Relaxed crystal structures

Cs2KScCl6 (Fm-3m), relaxed in r2SCAN0:
{"group": "Fm-3m", "cell": {"a": 10.904}, "sites": [["Cs", "8c", 0.25, 0.25, 0.25], ["K", "4a", 0, 0, 0], ["Sc", "4b", 0.5, 0.5, 0.5], ["Cl", "24e", 0.2725, 0, 0]]}

K2NaAlF6 (Fm-3m), relaxed in r2SCAN0:
{"group": "Fm-3m", "cell": {"a": 8.037}, "sites": [["K", "8c", 0.25, 0.25, 0.25], ["Na", "4a", 0, 0, 0], ["Al", "4b", 0.5, 0.5, 0.5], ["F", "24e", 0.2762, 0, 0]]}

K2LiAlF6 (Fm-3m), relaxed in r2SCAN0:
{"group": "Fm-3m", "cell": {"a": 7.77}, "sites": [["K", "8c", 0.25, 0.25, 0.25], ["Li", "4a", 0, 0, 0], ["Al", "4b", 0.5, 0.5, 0.5], ["F", "24e", 0.2675, 0, 0]]}

K2LiLuF6 (Fm-3m), relaxed in r2SCAN0:
{"group": "Fm-3m", "cell": {"a": 8.277}, "sites": [["K", "8c", 0.25, 0.25, 0.25], ["Li", "4a", 0, 0, 0], ["Lu", "4b", 0.5, 0.5, 0.5], ["F", "24e", 0.2452, 0, 0]]}

K2CaBeF6 (Fm-3m), relaxed in r2SCAN0:
{"group": "Fm-3m", "cell": {"a": 7.966}, "sites": [["K", "8c", 0.25, 0.25, 0.25], ["Ca", "4a", 0, 0, 0], ["Be", "4b", 0.5, 0.5, 0.5], ["F", "24e", 0.2777, 0, 0]]}
